Relaxed structures from a DFT study of cyclo[C(CH2CH3)(SiH2)CHCHCHCH] adsorbed on Si-terminated IrSi(011) (axes b < a < c)

They can include metastable forms and reference structures, such as a clean host or a free molecule. Learned potentials proposed many of the starting structures, and made any amorphous part.

A slab (C7H11Ir48Si49), relaxed in rev-vdW-DF2 with the first 48 atoms held:
115
Lattice="13.176 0 0 -5.5698 11.9409 0 0 0 25" pbc="T T F"
Si 6.923 2.416 6
Si -0.296 2.818 6
Si 2.237 5.401 6
Si 8.194 5.803 6
Si -2.449 8.386 6
Si 3.507 8.788 6
Si 6.04 11.371 6
Si -1.179 11.774 6
Ir 0.398 0.6 6.788
Ir 4.62 2.107 6.788
Ir 8.888 3.585 6.788
Ir -0.066 5.092 6.788
Ir 4.201 6.571 6.788
Ir 8.423 8.078 6.788
Ir -0.485 9.556 6.788
Ir 3.737 11.063 6.788
Ir 6.696 0.194 7.05
Ir 10.963 1.672 7.05
Ir 2.009 3.179 7.05
Ir 6.277 4.657 7.05
Ir -2.677 6.164 7.05
Ir 1.59 7.643 7.05
Ir 5.812 9.15 7.05
Ir -3.096 10.628 7.05
Si 2.703 0.961 7.837
Si 8.66 1.364 7.837
Si 11.193 3.947 7.837
Si 3.973 4.349 7.837
Si 6.506 6.932 7.837
Si -0.713 7.334 7.837
Si 1.82 9.917 7.837
Si 7.777 10.319 7.837
Si 12.434 0.724 8.916
Si 5.215 1.126 8.916
Si 7.747 3.709 8.916
Si 0.528 4.111 8.916
Si 3.061 6.694 8.916
Si 9.018 7.096 8.916
Si -1.625 9.68 8.916
Si 4.331 10.082 8.916
Ir 10.131 0.415 9.704
Ir 1.222 1.894 9.704
Ir 5.444 3.401 9.704
Ir 9.712 4.879 9.704
Ir 0.758 6.386 9.704
Ir 5.025 7.864 9.704
Ir -3.929 9.371 9.704
Ir 0.339 10.849 9.704
Ir 7.527 1.489 9.915
Ir -1.377 2.977 9.909
Ir 2.836 4.486 9.914
Ir 7.119 5.967 9.919
Ir -1.852 7.477 9.904
Ir 2.413 8.938 9.902
Ir 6.645 10.463 9.908
Ir -2.262 11.928 9.908
Si 3.509 2.269 10.742
Si 9.497 2.65 10.728
Si -1.172 5.259 10.73
Si 4.816 5.637 10.73
Si 7.367 8.24 10.704
Si 0.116 8.629 10.734
Si -4.539 11.593 10.729
Si 2.64 11.182 10.815
Si 5.198 11.464 11.827
Si 0.104 2.149 11.877
Si 6.112 2.465 11.875
Si 8.574 5.1 11.864
Si 1.427 5.462 11.875
Si 3.858 8.093 11.86
Si -3.324 8.46 11.921
Si -0.803 11.081 11.881
Ir 6.241 4.8 12.541
Ir -2.538 6.238 12.549
Ir 5.897 9.239 12.467
Ir 6.849 0.253 12.602
Ir 10.961 1.847 12.575
Ir 2.151 3.251 12.602
Ir 1.579 7.826 12.562
Ir -3.123 10.785 12.593
Ir 7.438 11.826 12.737
Ir 4.182 1.32 12.794
Ir 8.347 2.88 12.789
Ir -0.503 4.323 12.8
Ir 3.652 5.856 12.756
Ir 7.929 7.23 12.79
Ir -1.044 8.834 12.795
Ir 3.331 10.306 13.089
Si 9.074 0.696 13.438
Si 1.826 1.021 13.406
Si 4.4 3.613 13.418
Si 10.335 4.037 13.398
Si -0.295 6.609 13.41
Si 0.932 9.996 13.43
Si 5.594 7.013 13.563
Si 8.124 9.632 13.565
Si 5.342 9.924 14.658
H 3.682 9.705 14.806
C 8.42 7.596 15.108
C 7.432 6.623 15.206
H 9.489 7.384 15.161
H 5.644 11.296 15.191
H 7.623 5.551 15.251
C 6.074 7.242 15.413
C 7.863 8.982 15.369
C 6.352 8.729 15.786
H 5.433 6.707 16.126
H 8.412 9.541 16.142
C 6.179 8.996 17.292
H 4.098 9.655 17.325
H 6.564 10.007 17.511
H 4.295 7.908 17.568
C 4.739 8.89 17.791
H 6.824 8.291 17.851
H 4.69 9.036 18.88

A slab (C7H11Ir48Si49), relaxed in rev-vdW-DF2 with the first 48 atoms held:
115
Lattice="13.176 0 0 -5.5698 11.9409 0 0 0 25" pbc="T T F"
Si 6.923 2.416 6
Si -0.296 2.818 6
Si 2.237 5.401 6
Si 8.194 5.803 6
Si -2.449 8.386 6
Si 3.507 8.788 6
Si 6.04 11.371 6
Si -1.179 11.774 6
Ir 0.398 0.6 6.788
Ir 4.62 2.107 6.788
Ir 8.888 3.585 6.788
Ir -0.066 5.092 6.788
Ir 4.201 6.571 6.788
Ir 8.423 8.078 6.788
Ir -0.485 9.556 6.788
Ir 3.737 11.063 6.788
Ir 6.696 0.194 7.05
Ir 10.963 1.672 7.05
Ir 2.009 3.179 7.05
Ir 6.277 4.657 7.05
Ir -2.677 6.164 7.05
Ir 1.59 7.643 7.05
Ir 5.812 9.15 7.05
Ir -3.096 10.628 7.05
Si 2.703 0.961 7.837
Si 8.66 1.364 7.837
Si 11.193 3.947 7.837
Si 3.973 4.349 7.837
Si 6.506 6.932 7.837
Si -0.713 7.334 7.837
Si 1.82 9.917 7.837
Si 7.777 10.319 7.837
Si 12.434 0.724 8.916
Si 5.215 1.126 8.916
Si 7.747 3.709 8.916
Si 0.528 4.111 8.916
Si 3.061 6.694 8.916
Si 9.018 7.096 8.916
Si -1.625 9.68 8.916
Si 4.331 10.082 8.916
Ir 10.131 0.415 9.704
Ir 1.222 1.894 9.704
Ir 5.444 3.401 9.704
Ir 9.712 4.879 9.704
Ir 0.758 6.386 9.704
Ir 5.025 7.864 9.704
Ir -3.929 9.371 9.704
Ir 0.339 10.849 9.704
Ir 7.524 1.503 9.909
Ir -1.372 2.975 9.904
Ir 2.836 4.484 9.908
Ir 7.112 5.96 9.915
Ir -1.851 7.457 9.901
Ir 2.413 8.944 9.916
Ir 6.643 10.466 9.918
Ir -2.259 11.938 9.908
Si 3.494 2.279 10.731
Si 9.506 2.653 10.73
Si -1.16 5.245 10.733
Si 4.818 5.632 10.743
Si 7.317 8.24 10.73
Si 2.632 11.22 10.728
Si -4.58 11.652 10.704
Si 0.086 8.611 10.816
Si -0.739 11.051 11.826
Si 0.142 2.058 11.921
Si 6.149 2.496 11.877
Si 8.592 5.096 11.875
Si 1.452 5.451 11.881
Si 3.897 8.075 11.876
Si -3.227 8.41 11.859
Si 5.244 11.42 11.864
Ir 10.972 1.831 12.55
Ir 5.959 9.18 12.543
Ir -3.053 10.742 12.466
Ir 6.857 0.269 12.575
Ir 2.164 3.223 12.595
Ir 6.283 4.817 12.603
Ir -2.505 6.232 12.562
Ir 1.581 7.806 12.605
Ir 4.212 1.293 12.739
Ir 8.376 2.865 12.801
Ir -0.483 4.281 12.794
Ir 3.675 5.841 12.795
Ir 8.009 7.279 12.757
Ir 3.328 10.276 12.788
Ir 7.447 11.737 12.791
Ir -0.996 8.868 13.075
Si 9.106 0.626 13.398
Si 4.399 3.58 13.407
Si 10.36 4.02 13.409
Si -0.264 6.563 13.429
Si 5.661 7.009 13.418
Si 1.041 10.011 13.435
Si 1.932 0.987 13.567
Si 8.243 9.529 13.561
Si -2.193 10.536 14.657
H -1.678 8.966 14.837
C -0.034 0.392 15.115
H -1.068 11.422 15.102
H 12.493 1.268 15.169
C 7.114 11.025 15.209
H 6.062 10.739 15.254
C 1.458 0.48 15.373
C 8.254 10.061 15.411
C -3.698 10.947 15.793
H 1.727 1.224 16.138
H 8.052 9.254 16.128
C -3.448 10.86 17.314
H 3.362 0.718 17.527
H -1.285 11.146 17.475
H -3.366 9.793 17.584
H -4.354 11.236 17.826
C -2.218 11.602 17.836
H -2.197 11.579 18.935

A slab (C7H11Ir48Si49), relaxed in rev-vdW-DF2 with the first 48 atoms held:
115
Lattice="13.176 0 0 -5.5698 11.9409 0 0 0 25" pbc="T T F"
Si 6.923 2.416 6
Si -0.296 2.818 6
Si 2.237 5.401 6
Si 8.194 5.803 6
Si -2.449 8.386 6
Si 3.507 8.788 6
Si 6.04 11.371 6
Si -1.179 11.774 6
Ir 0.398 0.6 6.788
Ir 4.62 2.107 6.788
Ir 8.888 3.585 6.788
Ir -0.066 5.092 6.788
Ir 4.201 6.571 6.788
Ir 8.423 8.078 6.788
Ir -0.485 9.556 6.788
Ir 3.737 11.063 6.788
Ir 6.696 0.194 7.05
Ir 10.963 1.672 7.05
Ir 2.009 3.179 7.05
Ir 6.277 4.657 7.05
Ir -2.677 6.164 7.05
Ir 1.59 7.643 7.05
Ir 5.812 9.15 7.05
Ir -3.096 10.628 7.05
Si 2.703 0.961 7.837
Si 8.66 1.364 7.837
Si 11.193 3.947 7.837
Si 3.973 4.349 7.837
Si 6.506 6.932 7.837
Si -0.713 7.334 7.837
Si 1.82 9.917 7.837
Si 7.777 10.319 7.837
Si 12.434 0.724 8.916
Si 5.215 1.126 8.916
Si 7.747 3.709 8.916
Si 0.528 4.111 8.916
Si 3.061 6.694 8.916
Si 9.018 7.096 8.916
Si -1.625 9.68 8.916
Si 4.331 10.082 8.916
Ir 10.131 0.415 9.704
Ir 1.222 1.894 9.704
Ir 5.444 3.401 9.704
Ir 9.712 4.879 9.704
Ir 0.758 6.386 9.704
Ir 5.025 7.864 9.704
Ir -3.929 9.371 9.704
Ir 0.339 10.849 9.704
Ir 7.524 1.499 9.915
Ir -1.378 2.97 9.904
Ir 2.838 4.486 9.915
Ir 7.121 5.973 9.934
Ir -1.856 7.473 9.897
Ir 2.422 8.944 9.908
Ir 6.642 10.46 9.932
Ir -2.261 11.927 9.902
Si 3.51 2.267 10.743
Si 9.504 2.645 10.728
Si -1.163 5.249 10.719
Si 4.817 5.631 10.746
Si 7.348 8.25 10.716
Si 0.118 8.623 10.717
Si 2.626 11.216 10.744
Si -4.537 11.595 10.722
Si 5.208 11.436 11.835
Si 0.1 2.126 11.879
Si 6.103 2.459 11.883
Si 8.56 5.062 11.86
Si 1.437 5.442 11.879
Si 3.886 8.052 11.872
Si -3.331 8.439 11.908
Si -0.811 11.069 11.876
Ir -2.543 6.204 12.51
Ir 1.571 7.798 12.542
Ir 6.826 0.242 12.583
Ir 10.96 1.826 12.569
Ir 2.148 3.235 12.597
Ir 6.236 4.777 12.558
Ir 5.886 9.223 12.562
Ir -3.122 10.767 12.565
Ir 7.446 11.805 12.73
Ir 4.173 1.306 12.794
Ir 8.348 2.85 12.784
Ir -0.504 4.302 12.789
Ir 3.661 5.841 12.784
Ir 7.932 7.193 12.772
Ir -1.053 8.813 12.766
Ir 3.282 10.273 12.834
Si 9.074 0.628 13.409
Si 1.824 1.001 13.404
Si 4.395 3.592 13.431
Si 10.335 4.011 13.399
Si -0.302 6.59 13.385
Si 0.924 9.972 13.4
Si 5.61 6.996 13.622
Si 8.137 9.614 13.564
Si 5.342 9.78 14.838
H 9.621 7.294 15.036
C 8.555 7.527 15.019
C 7.556 6.56 15.138
H 7.741 5.485 15.172
H 5.558 11.223 15.198
C 8.029 8.909 15.349
H 3.948 9.408 15.316
C 6.225 7.19 15.448
C 6.555 8.669 15.841
H 8.645 9.443 16.087
H 5.628 6.655 16.2
C 6.451 8.829 17.373
H 7.646 10.657 17.58
H 5.896 10.936 17.56
H 5.45 8.484 17.685
H 7.175 8.136 17.843
C 6.679 10.244 17.904
H 6.671 10.249 19.003

A slab (C7H11Ir48Si49), relaxed in rev-vdW-DF2 with the first 48 atoms held:
115
Lattice="13.176 0 0 -5.5698 11.9409 0 0 0 25" pbc="T T F"
Si 6.923 2.416 6
Si -0.296 2.818 6
Si 2.237 5.401 6
Si 8.194 5.803 6
Si -2.449 8.386 6
Si 3.507 8.788 6
Si 6.04 11.371 6
Si -1.179 11.774 6
Ir 0.398 0.6 6.788
Ir 4.62 2.107 6.788
Ir 8.888 3.585 6.788
Ir -0.066 5.092 6.788
Ir 4.201 6.571 6.788
Ir 8.423 8.078 6.788
Ir -0.485 9.556 6.788
Ir 3.737 11.063 6.788
Ir 6.696 0.194 7.05
Ir 10.963 1.672 7.05
Ir 2.009 3.179 7.05
Ir 6.277 4.657 7.05
Ir -2.677 6.164 7.05
Ir 1.59 7.643 7.05
Ir 5.812 9.15 7.05
Ir -3.096 10.628 7.05
Si 2.703 0.961 7.837
Si 8.66 1.364 7.837
Si 11.193 3.947 7.837
Si 3.973 4.349 7.837
Si 6.506 6.932 7.837
Si -0.713 7.334 7.837
Si 1.82 9.917 7.837
Si 7.777 10.319 7.837
Si 12.434 0.724 8.916
Si 5.215 1.126 8.916
Si 7.747 3.709 8.916
Si 0.528 4.111 8.916
Si 3.061 6.694 8.916
Si 9.018 7.096 8.916
Si -1.625 9.68 8.916
Si 4.331 10.082 8.916
Ir 10.131 0.415 9.704
Ir 1.222 1.894 9.704
Ir 5.444 3.401 9.704
Ir 9.712 4.879 9.704
Ir 0.758 6.386 9.704
Ir 5.025 7.864 9.704
Ir -3.929 9.371 9.704
Ir 0.339 10.849 9.704
Ir 7.528 1.511 9.913
Ir -1.38 2.967 9.91
Ir 2.844 4.491 9.921
Ir 7.111 5.954 9.919
Ir -1.85 7.473 9.897
Ir 2.421 8.942 9.914
Ir 6.645 10.458 9.912
Ir -2.274 11.919 9.897
Si 3.514 2.259 10.732
Si 9.517 2.644 10.747
Si -1.16 5.247 10.718
Si 7.361 8.233 10.701
Si 0.123 8.62 10.727
Si 2.626 11.227 10.714
Si 4.819 5.631 10.768
Si -4.591 11.616 10.793
Si 5.258 11.473 11.815
Si 0.083 2.07 11.909
Si 6.111 2.501 11.888
Si 8.565 5.084 11.86
Si 1.451 5.454 11.882
Si 3.884 8.062 11.871
Si -3.29 8.438 11.869
Si -0.801 11.08 11.863
Ir -2.532 6.218 12.513
Ir 5.893 9.225 12.496
Ir -3.106 10.798 12.545
Ir 6.826 0.265 12.56
Ir 10.968 1.836 12.634
Ir 2.137 3.219 12.575
Ir 6.248 4.823 12.603
Ir 1.579 7.811 12.575
Ir 4.184 1.323 12.796
Ir 8.351 2.876 12.796
Ir -0.493 4.302 12.778
Ir 3.67 5.865 12.818
Ir 7.944 7.232 12.759
Ir -1.039 8.829 12.777
Ir 3.293 10.301 12.781
Ir 7.432 11.75 13.037
Si 9.064 0.643 13.371
Si 1.862 1.002 13.44
Si 4.385 3.612 13.425
Si 10.344 4.034 13.406
Si -0.292 6.588 13.385
Si 0.948 9.995 13.395
Si 5.615 7.077 13.644
Si 8.323 9.538 13.57
Si 5.798 10.142 14.654
H 6.707 11.577 14.68
H 9.586 7.086 15.15
C 8.554 7.437 15.16
H 7.5 5.524 15.325
C 7.457 6.615 15.307
C 8.187 8.889 15.364
H 4.629 10.758 15.374
C 6.188 7.4 15.484
C 6.679 8.864 15.798
H -4.345 9.42 16.08
H 5.508 7.001 16.25
H 6.326 11.342 17.238
C 6.505 9.162 17.301
H 7.984 10.77 17.509
H 5.442 9.01 17.558
C 6.927 10.565 17.736
H 7.073 8.407 17.876
H 6.793 10.691 18.819

A slab (C7H11Ir48Si49), relaxed in rev-vdW-DF2 with the first 48 atoms held:
115
Lattice="13.176 0 0 -5.5698 11.9409 0 0 0 25" pbc="T T F"
Si 6.923 2.416 6
Si -0.296 2.818 6
Si 2.237 5.401 6
Si 8.194 5.803 6
Si -2.449 8.386 6
Si 3.507 8.788 6
Si 6.04 11.371 6
Si -1.179 11.774 6
Ir 0.398 0.6 6.788
Ir 4.62 2.107 6.788
Ir 8.888 3.585 6.788
Ir -0.066 5.092 6.788
Ir 4.201 6.571 6.788
Ir 8.423 8.078 6.788
Ir -0.485 9.556 6.788
Ir 3.737 11.063 6.788
Ir 6.696 0.194 7.05
Ir 10.963 1.672 7.05
Ir 2.009 3.179 7.05
Ir 6.277 4.657 7.05
Ir -2.677 6.164 7.05
Ir 1.59 7.643 7.05
Ir 5.812 9.15 7.05
Ir -3.096 10.628 7.05
Si 2.703 0.961 7.837
Si 8.66 1.364 7.837
Si 11.193 3.947 7.837
Si 3.973 4.349 7.837
Si 6.506 6.932 7.837
Si -0.713 7.334 7.837
Si 1.82 9.917 7.837
Si 7.777 10.319 7.837
Si 12.434 0.724 8.916
Si 5.215 1.126 8.916
Si 7.747 3.709 8.916
Si 0.528 4.111 8.916
Si 3.061 6.694 8.916
Si 9.018 7.096 8.916
Si -1.625 9.68 8.916
Si 4.331 10.082 8.916
Ir 10.131 0.415 9.704
Ir 1.222 1.894 9.704
Ir 5.444 3.401 9.704
Ir 9.712 4.879 9.704
Ir 0.758 6.386 9.704
Ir 5.025 7.864 9.704
Ir -3.929 9.371 9.704
Ir 0.339 10.849 9.704
Ir 7.528 1.511 9.913
Ir -1.381 2.967 9.911
Ir 2.844 4.491 9.92
Ir 7.111 5.954 9.919
Ir -1.85 7.472 9.897
Ir 2.422 8.942 9.914
Ir 6.646 10.459 9.912
Ir -2.274 11.92 9.897
Si 3.515 2.259 10.731
Si 9.517 2.643 10.748
Si -1.16 5.247 10.718
Si 7.36 8.233 10.7
Si 0.123 8.62 10.726
Si 2.625 11.228 10.712
Si 4.819 5.631 10.767
Si -4.59 11.617 10.791
Si 5.257 11.473 11.817
Si 0.08 2.067 11.909
Si 6.112 2.5 11.888
Si 8.565 5.081 11.86
Si 1.45 5.452 11.882
Si 3.885 8.059 11.872
Si -3.29 8.436 11.868
Si -0.802 11.078 11.862
Ir -2.533 6.216 12.512
Ir 5.892 9.226 12.498
Ir -3.107 10.796 12.542
Ir 6.825 0.263 12.557
Ir 10.966 1.835 12.638
Ir 2.136 3.217 12.572
Ir 6.248 4.822 12.602
Ir 1.578 7.808 12.573
Ir 4.185 1.322 12.795
Ir 8.35 2.874 12.797
Ir -0.494 4.3 12.777
Ir 3.67 5.862 12.816
Ir 7.944 7.231 12.757
Ir -1.039 8.827 12.776
Ir 3.289 10.296 12.775
Ir 7.432 11.749 13.037
Si 9.062 0.638 13.37
Si 1.864 1 13.435
Si 4.385 3.61 13.424
Si 10.343 4.033 13.408
Si -0.293 6.586 13.385
Si 0.947 9.993 13.395
Si 5.615 7.075 13.643
Si 8.317 9.537 13.564
Si 5.808 10.158 14.651
H 6.783 11.567 14.698
H 9.592 7.115 15.154
C 8.555 7.454 15.163
H 7.523 5.53 15.326
C 7.468 6.62 15.304
H 4.675 10.865 15.338
C 8.169 8.9 15.361
C 6.189 7.391 15.48
C 6.661 8.859 15.8
H -4.378 9.444 16.084
H 5.512 6.971 16.236
C 6.552 9.172 17.308
H 4.475 9.859 17.407
H 6.988 10.172 17.482
H 4.678 8.137 17.789
H 7.199 8.46 17.855
C 5.14 9.13 17.893
H 5.164 9.366 18.967
